Relaxed surfaces of Ag2PS3 (P21/c)

Miller indices refer to the conventional cell with roughly a = 6.5 Å, b = 11.8 Å, c = 19.6 Å, beta = 93.6°. A slab's termination, or an adsorbate's site, needn't be the most stable one. Unless it was free, the lattice is the bulk crystal's, which may come from another functional.

A (111) slab (48 Ag, 24 P and 72 S atoms), relaxed in r2SCAN+rVV10 with the first 48 atoms held:
144
Lattice="13.5028 0 0 3.7414 20.4481 0 0 0 25.3344" pbc="T T F"
Ag 3.175 5.032 10.658
P 8.398 5.381 10.893
Ag 6.137 12.735 11.111
S 4.73 20.369 11.125
S 8.975 7.31 11.235
S 13.92 15.03 11.244
Ag 6.554 8.624 11.271
S 8.184 14.16 11.274
Ag 5.484 3.126 11.503
S 13.615 3.835 11.559
Ag 11.26 2.886 11.725
S 9.77 10.518 11.696
Ag 11.233 15.383 11.791
S 4.994 0.698 11.88
S 2.059 6.988 12.001
Ag 16.677 18.573 12.048
Ag 15.521 13.091 12.236
S 4.101 16.178 12.27
S 10.62 17.721 12.331
S 7.676 4.37 12.476
S 14.801 10.705 12.494
Ag 6.65 16.889 12.538
Ag 3.878 8.971 12.574
Ag 11.017 7.179 12.76
Ag 0.939 1.884 12.885
Ag 8.078 0.092 13.072
Ag 9.048 12.622 13.108
S 4.279 4.692 13.169
S 14.399 18.805 13.152
S 5.077 11.79 13.315
S 11.597 13.332 13.376
Ag 13.679 16.42 13.41
S 9.897 2.074 13.644
Ag 12.523 10.938 13.598
S 6.962 8.365 13.766
Ag 14.199 6.177 13.92
Ag 4.464 14.127 13.855
S 5.928 18.993 13.95
S 11.844 5.227 14.087
Ag 6.472 5.937 14.143
Ag 5.402 0.439 14.375
S 2.981 1.753 14.41
S 15.28 14.481 14.402
S 7.513 15.351 14.372
S 10.967 9.142 14.521
Ag 9.561 16.776 14.535
P 3.558 3.681 14.753
Ag 8.781 4.03 14.988
Ag 7.737 11.58 7.395
S 7.5 6.38 7.605
S 0.595 0.202 7.841
S 8.443 13.918 7.918
S 14.612 15.255 8.011
Ag 3.879 4.724 8.084
S 13.101 4.007 8.165
S 9.84 10.232 8.263
Ag 11.075 2.557 8.374
S 5.288 0.391 8.529
S 14.79 7.208 8.623
S 4.731 16.075 8.748
Ag 8.855 8.042 8.79
S 10.509 17.467 8.827
Ag 4.13 18.392 8.751
S 6.122 3.625 8.939
Ag 3.641 7.473 9.007
Ag 14.976 13.04 9.047
Ag 12.192 15.652 8.981
S 14.016 10.852 9.105
Ag 7.127 15.671 9.213
P 6.818 5.521 9.264
S 2.585 2.935 9.415
Ag 6.73 20.168 9.375
P 13.443 0.86 9.642
Ag 8.366 2.471 9.699
P 0.565 3.065 9.705
P 9.203 13.275 9.71
Ag 12.69 18.412 9.693
Ag 12.098 5.779 9.812
S 6.898 10.669 9.804
S 9.939 4.386 9.932
P 8.934 11.012 9.929
S 11.205 13.459 9.855
P 15.083 15.981 9.857
S 15.089 18.016 9.885
S 11.444 0.752 9.993
S 3.636 9.926 10.193
P 9.764 20.369 10.315
S 5.412 6.579 10.362
S 3.767 13.37 10.361
P 3.717 15.412 10.392
S 7.625 17.812 10.448
S 8.078 0.232 10.531
P 14.44 7.883 10.515
P 15.143 10.018 10.586
P 9.645 18.13 10.566
Ag 12.06 10.969 10.716
S 12.425 8.003 10.757
S 13.047 1.16 14.923
S 3.871 8.851 15.105
P 6.077 11.386 15.083
P 14.07 19.503 15.065
P 11.027 1.203 15.152
S 6.582 2.502 15.175
S 8.095 11.673 15.192
Ag 3.75 18.673 15.171
P 5.92 9.16 15.325
P 11.971 14.099 15.276
S 11.933 16.137 15.27
S 12.072 19.567 15.43
S 2.078 4.727 15.706
S 14.045 8.16 15.693
S 14.117 11.468 15.728
S 4.512 16.05 15.735
P 14.116 13.505 15.779
P 6.794 18.497 15.752
S 8.808 18.847 15.814
Ag 13.422 3.342 15.984
P 11.405 5.988 15.963
Ag 3.639 6.614 15.951
P 12.084 8.155 15.977
Ag 3.014 11.131 15.996
P 6.534 16.246 15.98
S 9.35 6.151 16.156
P 5.184 3.52 16.329
Ag 9.044 9.153 16.481
Ag 8.438 13.778 16.539
Ag 8.275 1.572 16.631
Ag 14.245 16.459 16.614
S 15.167 18.666 16.555
S 5.862 5.417 16.677
Ag 3.546 13.924 16.711
S 5.204 12.054 16.804
Ag 3.146 0.959 16.897
Ag 11.542 11.114 16.902
S 10.92 13.422 16.868
S 10.63 1.869 17.022
S 6.653 8.688 17.104
S 5.789 19.266 17.316
S 12.344 5.093 17.458
Ag 8.136 4.402 17.573
S 14.584 14.227 17.621
S 7.291 15.651 17.716
S 11.367 8.853 17.767
S 4.572 2.615 17.98

A (012) slab (48 Ag, 24 P and 72 S atoms), relaxed in r2SCAN+rVV10 with the first 83 atoms held:
144
Lattice="6.503 0 0 1.2656 30.5273 0 0 0 31.9477" pbc="T T F"
S 6.185 3.274 11.63
Ag 2.034 0.513 11.757
S 5.883 22.545 11.954
Ag 5.373 5.86 12.123
Ag 2.176 3.574 12.295
P 3.723 19.847 12.264
P 3.413 27.459 12.289
Ag 2.666 16.648 12.467
Ag 3.109 7.743 12.675
S 0.933 14.7 12.693
Ag 6.855 28.995 12.884
Ag 3.742 23.462 13.046
S 2.438 10.756 13.055
S 5.235 18.786 13.14
S 4.376 29.064 13.104
S 1.54 24.75 13.289
P 5.627 2.327 13.35
S 5.25 8.998 13.352
S 3.676 1.865 13.523
Ag 7 12.315 13.568
Ag 6.784 20.74 13.649
S 0.3 0.685 13.711
S 2.76 20.969 13.672
P 2.492 26.393 14.075
P 4.011 10.305 14.272
S 4.937 5.486 14.636
S 3.743 15.729 14.674
Ag 6.222 15.958 14.698
S 1.561 4.306 14.823
Ag 6.006 24.384 14.779
P 6.114 3.844 14.996
S 1.253 27.7 14.994
S 4.963 11.948 15.057
S 2.127 7.634 15.243
S 1.268 17.912 15.206
Ag 2.761 13.236 15.301
S 4.065 25.942 15.292
Ag 6.151 7.703 15.463
S 5.57 21.998 15.653
Ag 3.394 28.955 15.671
Ag 3.837 20.05 15.88
Ag 3.061 2.596 16.051
P 3.09 9.239 16.057
P 2.78 16.851 16.082
Ag 6.367 0.311 16.224
S 0.62 14.153 16.393
Ag 3.204 5.658 16.589
S 5.556 2.897 16.717
S 2.194 22.053 16.846
S 5.596 29.454 16.883
S 1.974 10.676 16.962
Ag 2.809 24.677 17.052
Ag 5.87 10.751 17.225
S 6.818 25.389 17.212
S 4.602 8.596 17.273
S 3.897 18.028 17.306
Ag 6.504 18.3 17.326
P 6.746 21.977 17.334
P 1.859 15.317 17.487
S 1.805 1.128 17.646
S 3.432 14.217 18.175
P 3.378 0.028 18.334
S 0.635 6.749 18.547
P 6.26 23.896 18.487
Ag 6.502 27.572 18.494
S 2.606 27.845 18.514
Ag 5.871 4.594 18.596
S 6.188 20.483 18.609
Ag 3.694 21.196 18.769
S 3.264 4.669 18.859
S 0.907 16.419 18.937
S 4.309 23.82 18.975
S 6.185 12.448 19.104
Ag 2.034 9.688 19.232
S 4.617 1.192 19.428
Ag 5.373 15.034 19.597
P 3.723 29.022 19.739
P 2.147 6.106 19.764
Ag 2.176 12.749 19.769
Ag 2.666 25.822 19.941
Ag 3.109 16.918 20.15
S 7.436 23.874 20.168
Ag 2.476 2.109 20.52
S 3.797 6.785 7.092
Ag 6.012 7.716 7.489
S 1.448 9.072 7.785
S 5.516 12.844 8.167
S 0.854 4.962 8.608
P 2.822 7.781 8.584
Ag 4.104 10.947 8.875
Ag 5.024 5.471 8.969
S 2.165 12.783 9.302
S 5.547 20.3 9.387
S 6.81 16.236 9.648
P 6.697 12.812 9.788
Ag 2.655 15.372 9.792
P 1.826 6.17 9.864
S 3.974 8.74 9.944
Ag 6.696 9.31 9.98
Ag 1.315 20.858 10.201
S 3.082 22.519 10.159
S 3.36 5.086 10.725
P 4.61 21.4 10.824
P 6.32 14.752 10.95
Ag 6.342 18.35 10.934
S 2.596 18.641 11.062
S 1.904 28.178 11.083
S 6.157 11.4 11.198
S 4.415 26.022 11.324
S 0.872 7.222 11.355
Ag 3.612 12.251 11.448
S 4.366 14.736 11.484
Ag 6.782 26.339 11.722
Ag 5.694 7.775 20.385
S 3.193 7.703 20.534
S 2.297 19.846 20.476
Ag 6.969 29.674 20.543
S 5.214 27.922 20.612
S 0.316 3.38 20.752
P 5.682 11.554 20.866
S 5.074 18.221 20.918
S 3.754 11.008 20.995
Ag 7.034 21.503 21.09
S 6.905 9.923 21.204
S 2.786 30.129 21.155
Ag 4.483 4.039 21.257
P 1.244 5.012 21.609
P 3.844 19.656 21.782
S 5.412 14.917 22.132
S 4.753 21.437 22.164
S 1.702 13.365 22.314
S 6.382 6.203 22.518
Ag 1.597 8.008 22.47
P 6.202 13.062 22.575
Ag 3.119 15.458 22.681
S 2.731 4.485 22.848
Ag 6.19 17.471 22.994
Ag 3.438 12.132 23.461
Ag 6.428 20.343 23.657
S 1.995 17.249 23.774
P 3.147 18.967 23.881
S 5.703 12.219 24.313
S 2.144 20.521 24.627
S 4.846 18.566 24.888

A (012) slab (72 Ag, 36 P and 108 S atoms), relaxed in r2SCAN+rVV10 with the first 87 atoms held:
216
Lattice="6.503 0 0 1.2656 30.5273 0 0 0 39.422" pbc="T T F"
S 2.127 7.634 15.243
S 1.268 17.912 15.206
Ag 2.761 13.236 15.301
S 4.065 25.942 15.292
Ag 6.151 7.703 15.463
S 5.57 21.998 15.653
Ag 3.394 28.955 15.671
Ag 3.837 20.05 15.88
Ag 3.061 2.596 16.051
P 3.09 9.239 16.057
P 2.78 16.851 16.082
Ag 6.367 0.311 16.224
S 0.62 14.153 16.393
Ag 3.204 5.658 16.589
S 5.556 2.897 16.717
S 2.194 22.053 16.846
S 5.596 29.454 16.883
S 1.974 10.676 16.962
Ag 2.809 24.677 17.052
Ag 5.87 10.751 17.225
S 6.818 25.389 17.212
S 4.602 8.596 17.273
S 3.897 18.028 17.306
Ag 6.504 18.3 17.326
P 6.746 21.977 17.334
P 1.859 15.317 17.487
S 1.805 1.128 17.646
S 3.432 14.217 18.175
P 3.378 0.028 18.334
S 0.635 6.749 18.547
P 6.26 23.896 18.487
Ag 6.502 27.572 18.494
S 2.606 27.845 18.514
Ag 5.871 4.594 18.596
S 6.188 20.483 18.609
Ag 3.694 21.196 18.769
S 3.264 4.669 18.859
S 0.907 16.419 18.937
S 4.309 23.82 18.975
S 6.185 12.448 19.104
Ag 2.034 9.688 19.232
S 4.617 1.192 19.428
Ag 5.373 15.034 19.597
P 3.723 29.022 19.739
P 2.147 6.106 19.764
Ag 2.176 12.749 19.769
Ag 2.666 25.822 19.941
Ag 3.109 16.918 20.15
S 7.436 23.874 20.168
Ag 5.589 7.642 20.358
Ag 2.476 2.109 20.52
S 2.438 19.931 20.529
S 3.11 7.712 20.578
S 5.235 27.961 20.615
S 0.274 3.397 20.764
P 5.627 11.501 20.824
S 5.25 18.173 20.827
S 3.676 11.039 20.998
Ag 7 21.489 21.042
Ag 6.784 29.915 21.123
S 2.76 30.144 21.147
S 6.803 9.86 21.185
P 1.226 5.04 21.549
P 4.011 19.48 21.746
S 4.937 14.66 22.11
S 3.743 24.903 22.149
Ag 6.222 25.133 22.172
Ag 4.74 3.031 22.253
S 1.561 13.481 22.297
S 6.49 6.347 22.468
P 6.114 13.018 22.471
S 4.963 21.123 22.531
S 2.127 16.808 22.717
S 1.268 27.086 22.681
S 2.799 4.589 22.766
Ag 2.761 22.411 22.775
Ag 6.151 16.878 22.937
S 4.304 0.646 23.127
Ag 2.129 7.602 23.145
Ag 3.837 29.225 23.354
Ag 3.061 11.771 23.526
P 3.09 18.414 23.531
P 2.78 26.025 23.557
Ag 6.367 9.486 23.698
S 7.123 23.328 23.867
Ag 3.204 14.832 24.063
S 5.556 12.071 24.191
S 3.757 6.704 7.215
Ag 6.02 7.54 7.49
S 1.383 9.057 7.608
S 5.479 12.903 8.108
P 2.756 7.866 8.557
S 0.792 5.073 8.688
Ag 3.95 11.09 8.788
Ag 4.952 5.509 9.299
S 2.107 12.897 9.304
S 5.568 20.233 9.325
S 6.753 16.256 9.568
Ag 6.442 9.461 9.655
P 6.63 12.857 9.747
P 1.702 6.381 9.904
S 3.828 8.916 9.908
Ag 2.607 15.509 9.86
S 3.035 22.322 9.952
Ag 1.313 20.564 10.329
P 4.641 21.353 10.727
P 6.231 14.785 10.885
S 3.223 5.524 11.03
Ag 6.25 18.216 10.958
S 1.416 27.568 11.028
S 2.721 18.594 11.128
S 4.133 25.628 11.111
S 0.628 7.491 11.24
S 6.106 11.449 11.153
S 6.154 3.127 11.538
Ag 3.581 12.333 11.451
S 4.31 14.86 11.499
S 5.89 22.595 11.775
P 3.11 27.11 12.008
Ag 2.765 23.547 12.132
Ag 6.401 25.747 12.07
Ag 5.846 5.622 12.236
S 4.308 28.765 12.194
Ag 1.922 3.852 12.317
P 3.824 19.886 12.274
S 0.895 14.693 12.595
Ag 3.139 7.618 12.706
Ag 2.197 16.848 12.74
Ag 6.586 28.537 13.043
S 2.428 10.786 13.057
S 5.356 18.878 13.171
Ag 2.153 0.15 13.335
P 5.527 2.33 13.289
S 3.505 2.192 13.435
S 5.232 9.012 13.359
Ag 6.857 20.92 13.549
Ag 6.975 12.334 13.561
S 6.272 0.465 13.689
S 2.844 21.022 13.654
S 1.325 24.629 13.811
Ag 5.047 23.981 13.968
P 2.457 26.313 14.109
P 3.998 10.316 14.268
S 4.901 5.474 14.595
S 3.724 15.747 14.652
Ag 6.214 15.936 14.654
S 1.501 4.339 14.876
P 6.066 3.832 14.993
S 1.333 27.762 15.031
S 4.954 11.951 15.074
Ag 1.579 2.996 24.269
S 0.908 0.557 24.366
S 4.267 8.165 24.387
S 1.947 19.783 24.488
S 5.605 3.972 24.662
S 4.649 17.821 24.735
P 5.438 0.588 24.843
Ag 5.74 20.104 24.848
S 3.942 27.183 24.752
Ag 6.606 27.481 24.877
P 1.881 24.48 24.958
S 1.773 10.371 25.164
S 3.501 23.359 25.523
Ag 4.856 6.032 25.775
P 3.336 9.279 25.865
Ag 6.343 13.628 25.897
P 5.126 2.508 26.039
S 0.696 15.966 26.075
S 6.087 29.63 26.088
S 1.174 6.732 26.216
Ag 3.571 30.203 26.316
S 3.32 14.035 26.367
S 3.139 2.391 26.512
Ag 2.238 4.596 26.507
S 7.466 25.543 26.45
S 6.42 21.723 26.645
Ag 2.134 18.936 26.806
S 4.637 10.451 26.885
Ag 5.221 24.219 27.066
Ag 5.194 16.476 27.306
Ag 2.516 21.91 27.307
P 2.486 7.792 27.372
P 2.107 15.303 27.419
Ag 3.083 26.365 27.484
S 6.364 2.535 27.595
Ag 5.807 8.489 27.947
S 4.04 6.674 28.074
S 6.909 12.389 28.068
S 2.189 29.055 28.094
S 3.029 16.864 28.347
P 5.944 20.866 28.438
Ag 4.622 13.479 28.504
S 5.043 27.53 28.477
Ag 5.693 0.291 28.594
Ag 2.852 11.135 28.559
S 4.059 20.193 28.572
S 1.604 8.857 28.847
S 0.858 19.465 28.972
P 1.249 13.944 29.077
P 3.8 28.94 29.352
Ag 6.71 17.261 29.541
S 5.59 24.31 29.539
S 3.422 0.214 29.67
S 1.906 22.799 29.749
P 6.405 22.476 30.047
S 6.347 14.979 30.129
Ag 3.318 24.933 30.127
S 2.78 13.257 30.199
Ag 6.162 26.788 30.599
Ag 3.633 21.577 30.931
Ag 6.379 29.673 31.181
S 2.008 26.548 31.309
P 3.114 28.281 31.451
S 5.896 21.726 31.82
S 2.097 29.843 32.16
S 4.824 27.925 32.462

A (025) slab (96 Ag, 48 P and 144 S atoms), relaxed in r2SCAN+rVV10 with the first 178 atoms held:
288
Lattice="6.503 0 0 2.5312 70.6258 0 0 0 30.7704" pbc="T T F"
Ag 2.761 24.777 11.376
Ag 3.932 68.14 11.428
S 4.937 17 11.535
S 1.561 15.847 11.846
P 2.78 28.454 11.77
S 3.071 43.341 11.759
S 2.127 19.2 11.911
Ag 2.809 36.339 11.906
S 8.702 66.226 11.859
S 6.501 70.337 11.871
P 1.226 7.375 11.995
S 2.194 33.708 11.979
S 6.818 37.064 11.99
S 7.45 54.752 12.01
P 6.114 15.405 12.067
Ag 6.151 19.292 12.123
S 1.901 49.026 12.06
Ag 5.518 1.708 12.17
S 1.494 1.939 12.169
Ag 6.639 57.376 12.227
Ag 7.136 46.889 12.336
S 7.123 25.805 12.365
Ag 3.299 52.021 12.43
P 6.746 33.684 12.473
P 3.09 20.883 12.551
P 4.644 42.32 12.559
S 4.529 46.991 12.59
Ag 3.442 55.122 12.64
Ag 4.374 59.307 12.577
S 3.704 62.344 12.636
S 6.49 8.771 12.771
Ag 4.74 5.451 12.908
S 3.897 29.754 12.863
Ag 6.504 30.027 12.854
Ag 6.502 39.371 13.034
S 2.606 39.644 13.025
Ag 8.266 63.947 12.981
S 6.515 60.627 13.118
Ag 3.061 14.277 13.248
S 2.799 7.055 13.253
Ag 2.129 10.091 13.311
S 1.974 22.407 13.299
P 1.859 27.078 13.33
P 3.413 48.515 13.338
P 6.26 35.714 13.416
Ag 3.204 17.378 13.459
S 5.883 43.593 13.524
Ag 5.87 22.51 13.553
Ag 6.367 12.022 13.661
S 5.009 67.459 13.72
Ag 7.488 67.69 13.719
S 4.602 20.372 13.829
Ag 6.855 50.106 13.766
P 6.892 53.993 13.821
S 5.556 14.646 13.878
S 6.188 32.334 13.899
S 4.309 35.69 13.909
P 5.277 62.024 13.893
S 4.304 3.172 14.03
Ag 3.694 33.059 13.982
S 4.376 50.198 13.977
S 4.942 53.551 14.043
S 2.533 69.687 14.018
S 3.432 26.057 14.13
P 3.723 40.944 14.118
S 8.069 52.398 14.354
Ag 2.571 1.259 14.461
S 4.331 10.715 14.464
Ag 3.742 44.621 14.513
S 6.229 63.741 14.501
S 8.043 45.927 14.619
Ag 4.027 65.047 14.606
S 7.41 28.327 14.655
Ag 2.666 37.784 14.658
S 6.203 57.27 14.765
S 1.805 12.985 14.989
P 4.046 68.724 15.001
Ag 1.543 5.983 15.137
S 7.436 35.871 15.09
S 5.235 39.981 15.102
S 2.827 56.117 15.077
S 3.393 59.47 15.142
S 0.929 3.352 15.21
S 5.552 6.708 15.221
S 6.185 24.396 15.241
P 2.492 47.644 15.226
S 7.138 18.67 15.291
P 7.379 55.675 15.298
Ag 6.784 41.978 15.4
S 2.76 42.209 15.399
Ag 7.417 59.562 15.353
Ag 5.373 27.02 15.458
Ag 5.871 16.533 15.567
S 8.389 66.074 15.595
P 5.481 3.328 15.703
Ag 2.034 21.665 15.66
P 3.378 11.964 15.79
S 3.264 16.635 15.82
Ag 3.109 28.951 15.808
P 4.355 61.153 15.782
Ag 2.176 24.766 15.871
S 2.438 31.988 15.866
S 7.756 49.041 16.002
Ag 6.006 45.721 16.139
S 5.162 70.024 16.094
Ag 7.769 70.297 16.085
Ag 7 33.591 16.211
Ag 5.237 9.015 16.265
S 1.341 9.288 16.256
S 5.25 30.271 16.348
S 4.065 47.324 16.484
Ag 3.394 50.361 16.542
Ag 4.327 54.546 16.479
S 3.239 62.677 16.53
P 4.994 5.358 16.647
P 2.147 18.159 16.568
P 3.125 67.348 16.56
Ag 4.469 57.647 16.69
S 4.617 13.238 16.755
Ag 7.135 62.779 16.783
Ag 6.222 37.334 16.95
Ag 7.633 52.292 16.892
Ag 5.589 19.75 16.997
S 3.743 37.104 16.951
S 4.923 1.978 17.129
S 3.043 5.334 17.14
P 5.627 23.637 17.052
P 4.011 31.668 17.124
S 6.821 54.916 17.109
S 5.868 60.642 17.059
Ag 2.429 2.703 17.213
S 3.11 19.842 17.208
S 7.771 39.331 17.249
P 2.457 10.588 17.349
S 3.676 23.195 17.273
S 5.57 43.442 17.26
S 4.698 66.327 17.361
S 6.803 22.042 17.585
Ag 2.476 14.265 17.744
S 4.963 33.385 17.731
Ag 3.837 41.528 17.692
S 5.596 50.985 17.695
S 6.777 15.571 17.849
Ag 2.761 34.691 17.837
Ag 1.401 7.428 17.889
S 8.675 68.597 17.886
S 4.937 26.914 17.996
P 2.78 38.368 18.232
S 3.071 53.255 18.22
S 6.17 5.515 18.32
S 3.969 9.626 18.332
S 1.561 25.761 18.307
S 2.127 29.114 18.373
S 2.194 43.622 18.441
Ag 2.809 46.253 18.368
P 1.226 17.289 18.457
P 6.114 25.319 18.529
S 6.818 46.978 18.451
S 8.404 58.94 18.521
S 7.45 64.666 18.472
Ag 5.518 11.622 18.631
S 1.494 11.853 18.63
Ag 6.151 29.206 18.584
Ag 6.639 67.29 18.689
S 7.123 35.719 18.826
Ag 7.136 56.803 18.797
P 6.746 43.598 18.934
Ag 3.299 61.935 18.891
P 3.09 30.797 19.012
P 4.644 52.234 19.021
Ag 4.374 69.221 19.039
S 1.173 1.632 19.097
S 4.529 56.905 19.051
Ag 3.442 65.036 19.102
S 6.49 18.685 19.232
S 3.897 39.668 19.325
Ag 6.504 39.941 19.316
Ag 5.734 3.236 19.442
S 5.067 57.762 7.128
Ag 7.289 58.712 7.425
S 2.716 60.11 7.566
S 6.783 63.908 7.554
S 4.274 0.752 7.936
Ag 5.38 62.085 8.445
S 1.817 3.058 8.462
P 4.091 58.914 8.501
S 6.119 14.51 8.627
Ag 0.053 1.389 8.717
S 0.724 8.56 8.687
S 3.433 63.956 8.688
S 8.082 67.423 8.664
S 2.118 56.124 8.814
Ag 3.926 66.578 8.903
Ag 6.288 56.647 9.145
P 3.363 2.029 9.229
P 7.965 64.037 9.17
S 3.182 6.423 9.332
S 2.521 22.145 9.312
Ag 1.879 14.734 9.39
Ag 5.57 6.844 9.574
Ag 7.949 60.575 9.715
Ag 7.602 69.64 9.734
S 5.396 20.522 9.827
S 5.238 60.015 9.755
S 3.877 69.979 9.828
P 3.09 57.452 9.945
P 2.181 8.01 10.005
Ag 3.719 18.707 10.016
P 7.588 66.088 10.119
S 4.66 3.275 10.198
Ag 5.796 9.626 10.368
P 5.619 13.84 10.442
S 3.718 27.186 10.488
P 4.007 21.786 10.608
S 3.366 9.56 10.674
S 3.613 13.662 10.667
S 7.425 62.783 10.72
S 5.634 66.131 10.653
Ag 2.22 11.64 10.77
Ag 7.268 22.817 10.826
S 1.286 29.438 10.785
S 5.604 33.594 10.801
P 2.485 0.698 10.87
S 4.619 56.464 10.922
Ag 4.883 63.647 10.873
Ag 6.031 27.727 11.03
S 6.381 12.046 11.102
Ag 2.468 4.287 11.159
S 5.545 41.064 11.232
S 4.927 23.498 11.287
S 2.134 58.655 11.314
S 0.272 5.63 11.479
Ag 4.109 31.769 11.469
Ag 7.817 41.726 11.857
Ag 4.469 16.238 18.306
Ag 1.667 20.514 19.156
Ag 6.256 32.009 19.398
Ag 6.387 49.194 19.438
S 2.623 49.662 19.531
Ag 3.304 24.751 19.618
S 6.401 70.525 19.747
S 2.692 16.864 19.772
P 1.888 36.982 19.829
P 3.376 58.394 19.845
S 2.107 32.306 19.866
Ag 3.588 27.688 19.989
P 6.315 45.641 19.952
S 5.893 53.543 19.962
Ag 3.916 43.139 20.19
S 4.614 30.222 20.304
Ag 6.896 59.976 20.296
P 6.926 63.884 20.285
P 2.693 1.453 20.428
S 5.613 24.661 20.377
Ag 5.184 37.533 20.443
S 6.258 42.245 20.385
S 4.345 45.738 20.439
S 4.986 63.391 20.442
S 4.412 60.067 20.455
S 3.401 35.912 20.612
P 3.797 50.864 20.668
S 8.11 62.273 20.77
S 3.685 3.165 20.86
Ag 2.319 47.642 20.851
S 8.109 55.736 21.031
S 7.451 38.228 21.13
Ag 3.709 54.273 21.123
Ag 7.056 51.67 21.204
S 6.591 67.259 21.248
Ag 5.713 56.322 21.434
S 7.499 45.713 21.575
S 5.33 49.896 21.583
S 2.916 65.754 21.656
Ag 4.287 67.873 21.675
P 2.503 57.434 21.765
S 3.034 69.896 21.824
P 7.416 65.477 21.896
S 2.838 52.031 22.03
Ag 7.063 69.672 22.131
Ag 2.759 60.538 22.303
P 1.692 0.857 22.406
S 7.631 58.688 22.576
Ag 4.856 1.87 22.757
Ag 4.648 64.546 22.843
S 0.699 2.477 22.994
S 4.016 57.032 23.015
S 3.144 0.315 23.744
S 6.898 64.789 23.696
